Relaxed structures: Pmmn Ag3Sn(100) on Pnma LaInO3(110)

2 cells of Ag3Sn(100) on 1 of LaInO3(110), with [010] along [001]; the film is strained by −1.8% and −5.0% in the plane and +4.5% along its normal. The learned potential PET-MAD placed the film on the substrate, for up to three pairs of terminations. DFT then relaxed up to 6 Å on each side of the interface, with the rest of the substrate held and the rest of the film rigid, and the same atoms of each slab alone.

The interface (30 Ag, 16 In, 16 La, 48 O and 10 Sn atoms), relaxed in r2SCAN+rVV10:
120
Lattice="5.7234 0 0 0 10.1474 0 0 0 44.8" pbc="T T F"
La 5.609 0.498 6.68
O 0.737 8.513 6.851
O 3.375 0.249 6.954
O 4.89 2.654 7.287
In 2.994 2.065 8.013
In 0.007 7.11 8.055
O 1.124 0.946 8.592
La 2.651 9.033 8.816
O 2.217 3.757 8.898
O 4.752 5.682 9.101
La 5.673 3.448 9.339
O 1.713 6.885 9.268
O 4.955 8.644 9.344
O 3.942 1.289 9.747
In 2.879 5.358 10.188
In 5.693 0.265 10.386
O 1.721 9.359 10.986
O 0.633 2.089 11.317
La 0.08 7.17 11.293
O 4.004 3.936 11.425
O 1.165 5.04 11.548
O 3.497 6.851 11.716
La 2.934 1.807 11.808
O 4.604 9.766 12.098
In 0 3.621 12.706
In 2.862 8.694 12.706
O 1.121 7.602 13.372
O 2.208 0.373 13.691
La 2.772 5.474 13.652
O 4.603 2.17 13.868
O 1.741 3.333 13.953
O 5.069 5.13 14.13
La 5.634 0.028 14.168
O 3.982 8.048 14.449
In 2.862 1.882 15.114
In 0 6.955 15.114
O 1.741 5.863 15.78
La 0.089 3.735 16.06
O 0.654 8.781 16.099
O 3.982 0.431 16.276
O 1.121 1.594 16.361
O 3.516 3.391 16.538
La 2.951 8.437 16.576
O 4.603 6.309 16.857
In 0 0.143 17.522
In 2.862 5.217 17.522
O 1.121 4.124 18.188
La 2.772 1.997 18.468
O 2.208 7.042 18.507
O 4.603 8.839 18.684
O 1.741 10.002 18.769
O 5.069 1.652 18.946
La 5.634 6.698 18.984
O 3.982 4.57 19.265
In 0 3.478 19.93
In 2.862 8.551 19.93
O 1.694 2.384 20.603
La 0.098 0.206 20.877
O 0.639 5.254 21.005
O 4.05 7.141 21.099
O 1.142 8.24 21.188
O 3.515 10.077 21.264
La 2.983 5.04 21.464
O 4.54 2.888 21.618
In 2.889 1.739 22.204
In 0.057 6.793 22.478
O 1.219 0.706 22.996
La 2.852 8.643 23.227
O 1.955 6.421 23.417
O 4.542 5.354 23.451
La 5.645 3.272 23.65
O 2.31 3.418 23.651
O 5.108 8.387 23.707
O 4.181 1.007 23.828
In 0.122 10.039 24.677
In 2.987 5.28 24.955
O 2.077 9.479 25.307
La 2.785 1.679 25.472
O 4.266 3.617 25.648
O 0.463 1.793 25.674
Ag 2.513 8.08 27.057
Sn 5.457 3.033 27.288
Ag 1.184 5.504 27.318
Sn 5.349 8.192 27.691
Ag 3.944 5.769 27.895
Ag 1.324 0.417 28.238
Ag 4.19 0.639 28.232
Ag 2.572 3.112 28.331
Ag 1.441 7.257 29.716
Ag 5.673 4.771 30.179
Ag 4.311 7.231 30.433
Sn 2.765 4.832 30.536
Ag 5.636 9.727 30.523
Ag 1.284 2.128 30.591
Ag 4.194 2.231 30.561
Sn 2.797 9.682 30.555
Ag 1.379 0.474 32.966
Ag 4.231 0.479 32.966
Ag 2.8 2.971 32.966
Sn 5.665 3.002 32.965
Ag 1.379 5.547 32.966
Ag 4.231 5.553 32.966
Ag 2.8 8.045 32.966
Sn 5.665 8.075 32.965
Sn 2.806 4.693 35.435
Sn 2.806 9.767 35.435
Ag 1.347 2.149 35.481
Ag 4.259 2.148 35.477
Ag 5.665 4.673 35.471
Ag 1.347 7.223 35.481
Ag 4.259 7.222 35.477
Ag 5.665 9.747 35.471
Ag 1.372 0.462 37.912
Ag 4.236 0.462 37.911
Ag 1.372 5.536 37.912
Ag 4.236 5.536 37.911
Ag 2.806 2.978 37.963
Ag 2.806 8.051 37.963
Sn 5.666 2.982 38.154
Sn 5.666 8.056 38.154

The strained slab of Pmmn Ag3Sn(100) alone (30 Ag and 10 Sn atoms), relaxed in r2SCAN+rVV10:
40
Lattice="5.7234 0 0 0 10.1474 0 0 0 24" pbc="T T F"
Sn 5.628 3.023 6.884
Sn 5.628 8.097 6.884
Ag 1.331 0.498 7.028
Ag 4.2 0.498 7.028
Ag 2.765 3.016 6.974
Ag 1.331 5.572 7.029
Ag 4.2 5.572 7.027
Ag 2.765 8.089 6.973
Ag 1.323 2.199 9.487
Ag 4.213 2.199 9.487
Sn 2.768 4.743 9.524
Ag 5.63 4.745 9.501
Ag 1.323 7.273 9.488
Ag 4.213 7.273 9.486
Sn 2.768 9.817 9.523
Ag 5.629 9.819 9.502
Ag 1.344 0.517 11.999
Ag 4.196 0.522 12
Ag 2.765 3.014 12
Sn 5.63 3.045 11.999
Ag 1.344 5.59 11.999
Ag 4.196 5.596 12
Ag 2.765 8.088 12
Sn 5.63 8.118 11.999
Ag 1.312 2.192 14.515
Ag 4.224 2.191 14.51
Sn 2.771 4.736 14.469
Ag 5.63 4.716 14.505
Ag 1.312 7.266 14.515
Ag 4.224 7.265 14.51
Sn 2.771 9.81 14.469
Ag 5.63 9.79 14.505
Ag 1.337 0.505 16.946
Ag 4.201 0.505 16.945
Ag 1.337 5.579 16.946
Ag 4.201 5.579 16.945
Ag 2.771 3.021 16.997
Ag 2.771 8.094 16.997
Sn 5.631 3.025 17.187
Sn 5.631 8.099 17.187

The interface (30 Ag, 16 In, 16 La, 48 O and 10 Sn atoms), relaxed in r2SCAN+rVV10:
120
Lattice="5.7234 0 0 0 10.1474 0 0 0 44.8" pbc="T T F"
O 0.668 5.764 6.604
La 2.809 5.466 7.027
O 3.663 7.589 7.099
O 4.089 3.306 7.211
In 5.558 7.076 7.882
In 2.741 2.126 8.089
O 1.356 0.714 8.406
O 1.981 3.936 8.903
La 2.848 8.905 8.864
La 5.44 3.558 9.218
O 4.513 5.686 9.168
O 1.663 6.863 9.182
O 5.189 8.66 9.285
O 4.035 1.358 9.593
In 0.092 0.33 10.22
In 2.763 5.366 10.345
O 1.777 9.391 10.985
O 0.679 2.157 11.188
La 0.077 7.258 11.233
O 3.948 3.884 11.433
O 1.099 5.121 11.628
O 3.492 6.892 11.704
La 2.974 1.727 11.771
O 4.627 9.796 11.996
In 0 3.621 12.689
In 2.862 8.694 12.689
O 1.121 7.602 13.354
La 2.772 5.474 13.635
O 2.208 0.373 13.674
O 4.603 2.17 13.851
O 1.741 3.333 13.935
O 5.069 5.13 14.112
La 5.634 0.028 14.151
O 3.982 8.048 14.432
In 2.862 1.882 15.097
In 0 6.955 15.097
O 1.741 5.863 15.762
La 0.089 3.735 16.043
O 0.654 8.781 16.082
O 3.982 0.431 16.259
O 1.121 1.594 16.343
O 3.516 3.391 16.52
La 2.951 8.437 16.559
O 4.603 6.309 16.84
In 0 0.143 17.505
In 2.862 5.217 17.505
O 1.121 4.124 18.171
La 2.772 1.997 18.451
O 2.208 7.042 18.49
O 4.603 8.839 18.667
O 1.741 10.002 18.751
O 5.069 1.652 18.928
La 5.634 6.698 18.967
O 3.982 4.57 19.248
In 0 3.478 19.913
In 2.862 8.551 19.913
O 1.748 2.378 20.612
La 0.088 0.296 20.918
O 0.639 5.311 20.87
O 3.975 7.087 21.041
O 1.101 8.308 21.165
La 2.935 4.944 21.326
O 3.501 10.039 21.361
O 4.644 2.8 21.622
In 5.686 6.839 22.26
In 2.912 1.711 22.367
O 1.155 0.694 23.152
O 2.283 3.555 23.244
O 4.644 5.284 23.448
O 1.732 6.519 23.416
La 2.705 8.702 23.359
La 5.704 3.111 23.737
O 5.001 8.342 23.767
O 4.181 1.213 24.013
In 2.806 5.089 24.599
In 5.629 0.011 24.929
O 1.507 8.782 25.422
O 0.991 4.526 25.546
La 0.023 6.732 25.454
O 3.546 6.46 25.902
Ag 0.108 1.443 27.515
Sn 1.75 9.095 27.531
Sn 1.387 4.006 27.604
Ag 2.932 1.491 27.912
Ag 4.592 9.104 27.968
Ag 4.318 3.888 28.1
Ag 3.157 6.529 28.124
Ag 0.371 6.671 28.47
Sn 4.456 0.653 30.406
Ag 1.59 0.657 30.47
Ag 0.198 3.118 30.517
Ag 3.043 8.229 30.508
Ag 3.038 3.109 30.598
Sn 4.518 5.667 30.594
Ag 1.701 5.672 30.663
Ag 0.189 8.313 30.681
Ag 0.216 1.455 33.062
Ag 3.087 1.461 33.062
Sn 1.654 3.983 33.061
Ag 4.518 3.952 33.062
Ag 0.216 6.529 33.062
Ag 3.087 6.535 33.062
Ag 4.518 9.026 33.062
Sn 1.654 9.057 33.061
Sn 4.512 0.601 35.531
Sn 4.512 5.674 35.531
Ag 1.653 0.581 35.567
Ag 0.248 3.131 35.577
Ag 3.059 3.13 35.572
Ag 1.653 5.654 35.567
Ag 0.248 8.205 35.577
Ag 3.059 8.203 35.572
Ag 0.223 1.444 38.008
Ag 3.082 1.444 38.007
Ag 0.223 6.518 38.008
Ag 3.082 6.518 38.007
Ag 4.512 3.959 38.059
Ag 4.512 9.033 38.059
Sn 1.652 3.964 38.249
Sn 1.652 9.037 38.249
